Relaxed structures from a DFT study of Ni on Mo's site at the 1/2⟨111⟩ edge dislocation in Mo (Im-3m)

They can include metastable forms and reference structures, such as a clean host or a free molecule. Learned potentials proposed many of the starting structures, and made any amorphous part.

The defect in the dipole's cell (Mo608Ni), relaxed in PBEsol with the first 428 atoms held:
609
Lattice="39.4671 0 0 0.48 30.9928 -2.5555 0 0 7.6665" pbc="T T T"
Mo 0.737 15.525 -1.279
Mo 19.166 15.548 -1.276
Mo 3.352 15.666 -1.283
Mo 16.553 15.688 -1.271
Mo 5.978 15.79 -1.285
Mo 13.926 15.808 -1.269
Mo 8.623 15.868 -1.281
Mo 11.278 15.875 -1.274
Mo 3.249 20.169 -1.292
Mo 16.651 20.191 -1.264
Mo 5.921 20.255 -1.288
Mo 8.605 20.305 -1.281
Mo 11.294 20.31 -1.274
Mo 13.979 20.27 -1.267
Mo 3.116 24.606 -1.279
Mo 16.776 24.633 -1.279
Mo 5.853 24.684 -1.278
Mo 8.585 24.732 -1.278
Mo 11.314 24.739 -1.277
Mo 14.043 24.704 -1.277
Mo 39.632 28.833 -1.274
Mo 19.711 28.874 -1.284
Mo 2.982 28.958 -1.275
Mo 16.897 29.002 -1.282
Mo 5.782 29.067 -1.276
Mo 8.563 29.141 -1.276
Mo 14.105 29.103 -1.283
Mo 11.332 29.156 -1.281
Mo 7.921 9.15 -0.061
Mo 0.536 0.027 -0.001
Mo 17.433 0.123 -0.001
Mo 3.369 0.162 -0.002
Mo 6.193 0.287 -0.003
Mo 14.602 0.259 -0.001
Mo 8.998 0.365 -0.001
Mo 11.792 0.355 -0.001
Mo 26 4.092 0.002
Mo 28.751 4.053 -0.001
Mo 31.499 4.063 -0.003
Mo 34.255 4.121 -0.004
Mo 23.237 4.174 0.003
Mo 37.024 4.211 -0.005
Mo 0.342 4.321 -0.009
Mo 20.457 4.281 0.006
Mo 3.151 4.448 -0.015
Mo 17.654 4.41 0.012
Mo 6.005 4.602 -0.018
Mo 14.806 4.567 0.015
Mo 11.882 4.737 0
Mo 8.942 4.756 -0.001
Mo 26.061 8.509 -0.007
Mo 28.769 8.474 -0.003
Mo 31.477 8.481 0.001
Mo 34.185 8.527 0.005
Mo 23.36 8.578 -0.009
Mo 36.887 8.604 0.007
Mo 20.668 8.673 -0.008
Mo 39.581 8.703 0.005
Mo 2.783 8.817 0
Mo 17.996 8.785 -0.003
Mo 15.368 8.926 0.015
Mo 5.402 8.957 -0.021
Mo 10.372 9.237 0.008
Mo 36.768 13.08 0.011
Mo 20.845 13.179 -0.012
Mo 39.395 13.207 0.009
Mo 2.541 13.349 0.006
Mo 18.233 13.32 -0.008
Mo 5.145 13.5 0.004
Mo 15.631 13.474 -0.004
Mo 7.76 13.626 0.002
Mo 13.021 13.609 -0.001
Mo 10.391 13.67 0
Mo 2.426 17.883 -0.013
Mo 18.353 17.864 0.012
Mo 5.066 17.995 -0.012
Mo 15.719 17.981 0.014
Mo 7.724 18.072 -0.007
Mo 10.396 18.096 0.002
Mo 13.065 18.064 0.01
Mo 2.286 22.367 -0.008
Mo 15.813 22.448 0.007
Mo 18.508 22.36 0.006
Mo 4.986 22.452 -0.007
Mo 7.693 22.509 -0.004
Mo 10.401 22.529 0.001
Mo 13.109 22.507 0.004
Mo 2.124 26.756 0.004
Mo 18.688 26.756 -0.007
Mo 4.898 26.854 0.002
Mo 7.657 26.924 0.001
Mo 10.407 26.95 0
Mo 13.156 26.926 -0.003
Mo 15.914 26.857 -0.004
Mo 35.763 30.797 -0.001
Mo 21.696 30.924 -0.001
Mo 38.594 30.931 -0.001
Mo 12.836 9.119 0.058
Mo 4.847 6.682 1.25
Mo 7.726 6.818 1.226
Mo 30.587 1.847 1.276
Mo 25.041 1.926 1.281
Mo 27.819 1.855 1.279
Mo 33.362 1.905 1.274
Mo 22.242 2.038 1.281
Mo 36.157 2.006 1.274
Mo 38.969 2.127 1.272
Mo 19.421 2.17 1.283
Mo 2.33 2.26 1.269
Mo 16.58 2.319 1.285
Mo 5.179 2.408 1.269
Mo 8.033 2.543 1.271
Mo 13.721 2.477 1.281
Mo 10.875 2.571 1.279
Mo 25.12 6.316 1.276
Mo 27.85 6.268 1.276
Mo 30.578 6.262 1.276
Mo 33.309 6.298 1.277
Mo 22.385 6.396 1.278
Mo 36.044 6.367 1.277
Mo 19.643 6.496 1.283
Mo 38.785 6.46 1.275
Mo 2.066 6.567 1.267
Mo 16.886 6.612 1.296
Mo 14.068 6.742 1.31
Mo 11.056 6.852 1.3
Mo 27.882 10.699 1.27
Mo 30.571 10.69 1.277
Mo 33.258 10.725 1.284
Mo 22.534 10.842 1.262
Mo 25.2 10.752 1.264
Mo 35.934 10.801 1.29
Mo 38.594 10.906 1.29
Mo 1.764 11.03 1.288
Mo 19.887 10.957 1.265
Mo 17.268 11.093 1.27
Mo 4.369 11.178 1.281
Mo 14.681 11.264 1.281
Mo 6.945 11.353 1.271
Mo 12.107 11.42 1.286
Mo 9.524 11.462 1.274
Mo 20.036 15.499 1.276
Mo 1.608 15.573 1.275
Mo 17.425 15.642 1.284
Mo 4.225 15.71 1.271
Mo 6.857 15.822 1.271
Mo 14.804 15.772 1.287
Mo 9.509 15.879 1.276
Mo 12.163 15.86 1.284
Mo 1.477 20.097 1.264
Mo 4.138 20.201 1.263
Mo 14.872 20.248 1.29
Mo 17.538 20.157 1.291
Mo 6.814 20.276 1.27
Mo 9.502 20.311 1.276
Mo 12.19 20.302 1.284
Mo 1.288 24.542 1.279
Mo 4.029 24.635 1.277
Mo 17.689 24.604 1.276
Mo 6.765 24.704 1.276
Mo 9.495 24.739 1.278
Mo 12.223 24.732 1.278
Mo 14.953 24.684 1.278
Mo 20.653 28.828 1.27
Mo 1.106 28.876 1.282
Mo 3.917 28.997 1.28
Mo 17.833 28.961 1.272
Mo 6.712 29.097 1.28
Mo 12.255 29.145 1.275
Mo 15.033 29.074 1.272
Mo 9.486 29.154 1.278
Mo 37.95 4.246 2.55
Mo 1.275 4.361 2.545
Mo 4.096 4.495 2.539
Mo 6.971 4.659 2.537
Mo 26.964 8.493 2.55
Mo 21.564 8.639 2.547
Mo 24.26 8.552 2.547
Mo 6.254 9.014 2.521
Mo 8.748 9.203 2.507
Mo 21.718 13.135 2.542
Mo 19.102 13.271 2.546
Mo 0.676 17.796 2.544
Mo 3.303 17.923 2.542
Mo 5.95 18.025 2.544
Mo 3.185 22.398 2.547
Mo 5.887 22.475 2.549
Mo 19.617 26.718 2.547
Mo 1.48 0.072 2.554
Mo 18.378 0.075 2.554
Mo 4.312 0.206 2.554
Mo 15.544 0.216 2.554
Mo 7.13 0.321 2.553
Mo 12.727 0.331 2.556
Mo 9.93 0.373 2.554
Mo 24.16 4.143 2.558
Mo 26.917 4.074 2.557
Mo 29.666 4.051 2.554
Mo 32.417 4.078 2.552
Mo 35.176 4.148 2.552
Mo 21.386 4.243 2.561
Mo 18.592 4.365 2.566
Mo 15.761 4.51 2.57
Mo 12.871 4.684 2.567
Mo 9.923 4.78 2.555
Mo 29.671 8.472 2.554
Mo 32.38 8.492 2.558
Mo 35.087 8.55 2.561
Mo 37.787 8.635 2.562
Mo 1.008 8.739 2.56
Mo 18.882 8.746 2.551
Mo 3.665 8.86 2.552
Mo 16.235 8.876 2.562
Mo 13.665 9.045 2.599
Mo 11.18 9.222 2.593
Mo 37.646 13.12 2.566
Mo 0.801 13.253 2.564
Mo 3.409 13.399 2.561
Mo 16.498 13.422 2.551
Mo 6.015 13.547 2.559
Mo 13.892 13.569 2.553
Mo 8.635 13.652 2.557
Mo 11.269 13.661 2.556
Mo 19.227 17.82 2.566
Mo 16.6 17.945 2.569
Mo 13.952 18.041 2.567
Mo 8.614 18.086 2.55
Mo 11.287 18.092 2.56
Mo 16.712 22.421 2.562
Mo 8.596 22.52 2.553
Mo 11.304 22.526 2.557
Mo 14.012 22.491 2.56
Mo 39.732 26.682 2.562
Mo 3.05 26.791 2.558
Mo 16.837 26.826 2.55
Mo 5.819 26.882 2.557
Mo 8.574 26.938 2.556
Mo 11.323 26.948 2.554
Mo 14.074 26.907 2.552
Mo 36.706 30.841 2.555
Mo 22.642 30.876 2.555
Mo 39.539 30.976 2.555
Mo 28.742 1.844 3.833
Mo 25.969 1.896 3.836
Mo 31.511 1.86 3.83
Mo 34.292 1.935 3.829
Mo 23.177 1.997 3.836
Mo 37.092 2.045 3.829
Mo 20.364 2.124 3.837
Mo 0.443 2.17 3.827
Mo 3.277 2.308 3.824
Mo 17.53 2.267 3.84
Mo 14.674 2.425 3.839
Mo 6.132 2.458 3.825
Mo 8.98 2.568 3.826
Mo 11.822 2.555 3.837
Mo 26.031 6.296 3.831
Mo 28.759 6.262 3.831
Mo 31.488 6.269 3.831
Mo 34.22 6.318 3.832
Mo 23.297 6.366 3.832
Mo 36.957 6.397 3.832
Mo 0.233 6.494 3.828
Mo 20.558 6.461 3.835
Mo 2.987 6.605 3.816
Mo 17.809 6.572 3.845
Mo 5.788 6.724 3.801
Mo 8.73 6.847 3.791
Mo 26.093 10.73 3.821
Mo 28.778 10.691 3.827
Mo 31.467 10.697 3.834
Mo 34.152 10.747 3.842
Mo 23.421 10.809 3.817
Mo 36.823 10.834 3.845
Mo 20.767 10.916 3.819
Mo 39.476 10.945 3.845
Mo 18.138 11.045 3.824
Mo 2.636 11.076 3.842
Mo 5.231 11.236 3.833
Mo 15.54 11.203 3.832
Mo 7.805 11.399 3.826
Mo 12.967 11.376 3.841
Mo 10.387 11.468 3.835
Mo 39.334 15.478 3.833
Mo 2.48 15.62 3.828
Mo 18.296 15.595 3.837
Mo 15.679 15.732 3.841
Mo 5.101 15.752 3.825
Mo 7.739 15.848 3.828
Mo 13.045 15.837 3.841
Mo 10.394 15.881 3.835
Mo 2.362 20.134 3.819
Mo 18.423 20.121 3.846
Mo 5.028 20.23 3.821
Mo 15.762 20.221 3.846
Mo 7.709 20.293 3.827
Mo 10.398 20.313 3.834
Mo 13.085 20.288 3.841
Mo 2.202 24.575 3.833
Mo 18.602 24.572 3.83
Mo 4.942 24.661 3.832
Mo 7.675 24.72 3.832
Mo 10.405 24.741 3.833
Mo 13.133 24.72 3.833
Mo 15.864 24.66 3.832
Mo 38.689 28.789 3.839
Mo 2.045 28.918 3.836
Mo 18.771 28.919 3.827
Mo 4.851 29.034 3.835
Mo 15.964 29.04 3.828
Mo 7.638 29.122 3.835
Mo 13.179 29.128 3.829
Mo 10.409 29.159 3.832
Mo 15.018 6.695 3.86
Mo 12.106 6.833 3.881
Mo 19.324 0.027 5.11
Mo 2.425 0.117 5.11
Mo 5.254 0.248 5.109
Mo 16.488 0.17 5.109
Mo 8.065 0.348 5.109
Mo 13.663 0.298 5.111
Mo 10.86 0.369 5.109
Mo 25.081 4.116 5.113
Mo 27.834 4.061 5.111
Mo 30.582 4.054 5.108
Mo 33.335 4.097 5.107
Mo 22.313 4.207 5.115
Mo 36.099 4.179 5.106
Mo 19.526 4.322 5.119
Mo 38.878 4.283 5.103
Mo 2.211 4.403 5.099
Mo 5.047 4.546 5.093
Mo 16.71 4.458 5.126
Mo 13.843 4.626 5.127
Mo 7.948 4.712 5.099
Mo 10.895 4.772 5.108
Mo 25.16 8.528 5.103
Mo 27.866 8.482 5.106
Mo 30.574 8.474 5.11
Mo 33.283 8.508 5.114
Mo 22.462 8.607 5.102
Mo 35.988 8.576 5.117
Mo 19.774 8.708 5.104
Mo 38.685 8.668 5.117
Mo 1.898 8.776 5.114
Mo 17.114 8.829 5.112
Mo 4.54 8.907 5.101
Mo 14.512 8.981 5.139
Mo 7.095 9.082 5.061
Mo 9.574 9.234 5.087
Mo 22.594 13.093 5.096
Mo 19.972 13.224 5.099
Mo 38.521 13.163 5.121
Mo 1.672 13.3 5.119
Mo 4.277 13.45 5.115
Mo 17.365 13.37 5.104
Mo 14.762 13.523 5.107
Mo 6.886 13.59 5.114
Mo 12.146 13.64 5.111
Mo 9.513 13.667 5.112
Mo 1.55 17.84 5.099
Mo 17.478 17.906 5.124
Mo 4.184 17.96 5.098
Mo 14.837 18.013 5.123
Mo 6.836 18.051 5.101
Mo 9.504 18.094 5.109
Mo 12.177 18.081 5.118
Mo 1.388 22.334 5.103
Mo 4.085 22.426 5.103
Mo 17.611 22.392 5.118
Mo 6.79 22.494 5.105
Mo 9.499 22.527 5.11
Mo 12.207 22.519 5.113
Mo 14.913 22.471 5.117
Mo 1.196 26.72 5.116
Mo 3.974 26.824 5.113
Mo 17.761 26.792 5.105
Mo 6.739 26.905 5.112
Mo 9.491 26.947 5.111
Mo 12.239 26.94 5.108
Mo 14.993 26.884 5.107
Mo 23.587 30.829 5.11
Mo 37.65 30.886 5.111
Mo 20.75 30.972 5.11
Mo 12.011 9.179 5.168
Mo 6.746 6.771 6.35
Mo 29.665 1.842 6.388
Mo 26.895 1.872 6.391
Mo 32.435 1.88 6.385
Mo 24.11 1.959 6.391
Mo 35.223 1.969 6.385
Mo 21.304 2.08 6.392
Mo 38.03 2.085 6.383
Mo 1.385 2.214 6.382
Mo 18.477 2.218 6.394
Mo 4.227 2.357 6.38
Mo 15.628 2.372 6.396
Mo 7.084 2.505 6.384
Mo 12.77 2.521 6.391
Mo 9.927 2.575 6.386
Mo 24.209 6.34 6.387
Mo 26.94 6.28 6.386
Mo 29.668 6.26 6.387
Mo 32.398 6.281 6.387
Mo 35.132 6.341 6.387
Mo 21.472 6.427 6.389
Mo 37.871 6.428 6.387
Mo 1.149 6.53 6.381
Mo 18.727 6.533 6.397
Mo 3.913 6.644 6.367
Mo 15.956 6.653 6.412
Mo 13.098 6.794 6.433
Mo 9.837 6.851 6.375
Mo 26.987 10.712 6.378
Mo 29.674 10.688 6.385
Mo 32.363 10.709 6.392
Mo 24.31 10.779 6.374
Mo 35.044 10.772 6.399
Mo 21.649 10.878 6.373
Mo 37.71 10.868 6.401
Mo 0.888 10.987 6.401
Mo 19.011 11 6.377
Mo 3.505 11.125 6.396
Mo 16.403 11.146 6.383
Mo 6.089 11.297 6.385
Mo 13.826 11.325 6.396
Mo 8.665 11.438 6.381
Mo 11.248 11.452 6.396
Mo 29.682 19.529 -1.279
Mo 27.109 19.634 -1.29
Mo 32.255 19.622 -1.269
Mo 24.538 19.8 -1.282
Mo 34.828 19.778 -1.276
Mo 37.428 19.931 -1.287
Mo 21.938 19.956 -1.271
Mo 0.592 20.058 -1.291
Mo 19.307 20.084 -1.266
Mo 27.989 24.134 -1.325
Mo 25.064 24.305 -1.313
Mo 22.268 24.426 -1.296
Mo 37.086 24.397 -1.261
Mo 19.517 24.538 -1.283
Mo 39.84 24.507 -1.275
Mo 28.264 28.43 -1.284
Mo 31.087 28.421 -1.273
Mo 33.936 28.54 -1.274
Mo 25.413 28.564 -1.283
Mo 22.549 28.731 -1.286
Mo 36.797 28.697 -1.27
Mo 31.35 24.124 -1.229
Mo 34.286 24.283 -1.243
Mo 28.88 21.774 -0.052
Mo 26.416 21.954 -0.057
Mo 28.786 12.911 -0.006
Mo 31.459 12.918 0.003
Mo 26.121 12.96 -0.013
Mo 34.122 12.979 0.009
Mo 23.473 13.056 -0.015
Mo 28.801 17.346 -0.001
Mo 31.437 17.349 -0.005
Mo 26.187 17.444 0.002
Mo 34.05 17.469 -0.003
Mo 23.578 17.581 0.002
Mo 36.657 17.61 -0.005
Mo 20.972 17.729 0.008
Mo 39.268 17.752 -0.011
Mo 33.788 22 0.039
Mo 23.844 22.126 -0.011
Mo 36.396 22.146 0.006
Mo 21.194 22.255 0.001
Mo 39.06 22.263 -0.005
Mo 30.159 26.183 0.007
Mo 27.241 26.283 -0.008
Mo 33.102 26.346 0.013
Mo 24.317 26.489 -0.02
Mo 35.98 26.511 0.017
Mo 21.485 26.634 -0.013
Mo 38.8 26.642 0.009
Mo 30.145 30.62 -0.001
Mo 27.353 30.662 -0.002
Mo 32.941 30.678 0.001
Mo 24.535 30.78 -0.002
Mo 31.286 21.802 0.141
Mo 26.007 24.264 1.225
Mo 27.909 15.144 1.27
Mo 30.563 15.128 1.278
Mo 25.268 15.231 1.267
Mo 33.213 15.187 1.283
Mo 35.844 15.298 1.282
Mo 22.648 15.359 1.271
Mo 38.461 15.433 1.279
Mo 30.549 19.544 1.275
Mo 27.985 19.609 1.29
Mo 25.403 19.747 1.272
Mo 33.113 19.667 1.293
Mo 35.689 19.836 1.275
Mo 22.811 19.91 1.281
Mo 20.187 20.043 1.288
Mo 38.303 19.975 1.267
Mo 29.08 24.024 1.3
Mo 32.385 24.184 1.337
Mo 35.232 24.323 1.306
Mo 23.193 24.387 1.256
Mo 38.008 24.435 1.288
Mo 20.432 24.503 1.27
Mo 29.206 28.409 1.274
Mo 32.035 28.448 1.284
Mo 26.365 28.512 1.271
Mo 34.893 28.596 1.283
Mo 23.5 28.678 1.269
Mo 37.745 28.743 1.284
Mo 27.007 12.939 2.544
Mo 24.353 13.021 2.54
Mo 37.526 17.659 2.548
Ni 29.682 21.605 2.549
Mo 27.283 21.935 2.464
Mo 24.724 22.077 2.534
Mo 0.488 22.298 2.55
Mo 28.209 26.225 2.55
Mo 25.278 26.43 2.536
Mo 22.424 26.589 2.54
Mo 29.677 12.908 2.552
Mo 32.348 12.934 2.561
Mo 35.005 13.011 2.565
Mo 29.68 17.335 2.553
Mo 27.052 17.394 2.553
Mo 32.309 17.384 2.554
Mo 24.444 17.531 2.555
Mo 34.92 17.514 2.552
Mo 21.841 17.681 2.561
Mo 32.084 21.919 2.647
Mo 34.639 22.054 2.577
Mo 22.087 22.215 2.554
Mo 37.275 22.188 2.555
Mo 19.408 22.326 2.559
Mo 31.135 26.214 2.559
Mo 34.07 26.406 2.575
Mo 36.924 26.557 2.569
Mo 28.285 30.637 2.554
Mo 31.073 30.629 2.556
Mo 25.478 30.734 2.554
Mo 33.877 30.712 2.556
Mo 28.795 15.13 3.828
Mo 31.449 15.139 3.836
Mo 26.147 15.196 3.823
Mo 34.093 15.219 3.839
Mo 23.52 15.314 3.826
Mo 36.717 15.342 3.836
Mo 20.907 15.452 3.83
Mo 28.815 19.549 3.834
Mo 31.379 19.598 3.818
Mo 26.252 19.684 3.815
Mo 33.962 19.728 3.836
Mo 23.676 19.859 3.833
Mo 36.555 19.886 3.827
Mo 21.064 20 3.841
Mo 39.179 20.017 3.821
Mo 30.252 24.023 3.805
Mo 26.963 24.198 3.775
Mo 24.12 24.347 3.805
Mo 21.347 24.466 3.821
Mo 38.924 24.472 3.839
Mo 30.145 28.406 3.836
Mo 27.316 28.462 3.827
Mo 32.985 28.492 3.839
Mo 24.455 28.624 3.826
Mo 35.847 28.647 3.84
Mo 21.6 28.78 3.825
Mo 33.34 24.244 3.887
Mo 36.16 24.36 3.855
Mo 28.082 21.814 4.969
Mo 27.895 12.921 5.102
Mo 30.567 12.909 5.111
Mo 25.235 12.987 5.096
Mo 33.235 12.953 5.119
Mo 35.887 13.045 5.122
Mo 30.559 17.343 5.108
Mo 27.923 17.356 5.111
Mo 33.176 17.431 5.105
Mo 25.313 17.484 5.11
Mo 22.71 17.631 5.114
Mo 35.787 17.562 5.106
Mo 38.395 17.706 5.102
Mo 20.101 17.775 5.12
Mo 25.577 22.02 5.072
Mo 35.519 22.102 5.121
Mo 22.966 22.172 5.104
Mo 38.168 22.228 5.109
Mo 20.302 22.291 5.114
Mo 29.186 26.186 5.102
Mo 32.104 26.267 5.118
Mo 26.245 26.366 5.096
Mo 23.368 26.541 5.093
Mo 35.031 26.462 5.13
Mo 37.864 26.6 5.123
Mo 20.55 26.677 5.1
Mo 29.214 30.622 5.111
Mo 32.005 30.649 5.112
Mo 26.416 30.696 5.109
Mo 34.818 30.754 5.112
Mo 30.49 21.771 5.151
Mo 32.953 21.933 5.17
Mo 29.679 15.122 6.386
Mo 27.026 15.165 6.38
Mo 32.332 15.158 6.392
Mo 24.394 15.27 6.38
Mo 34.968 15.257 6.393
Mo 21.777 15.405 6.384
Mo 37.589 15.386 6.391
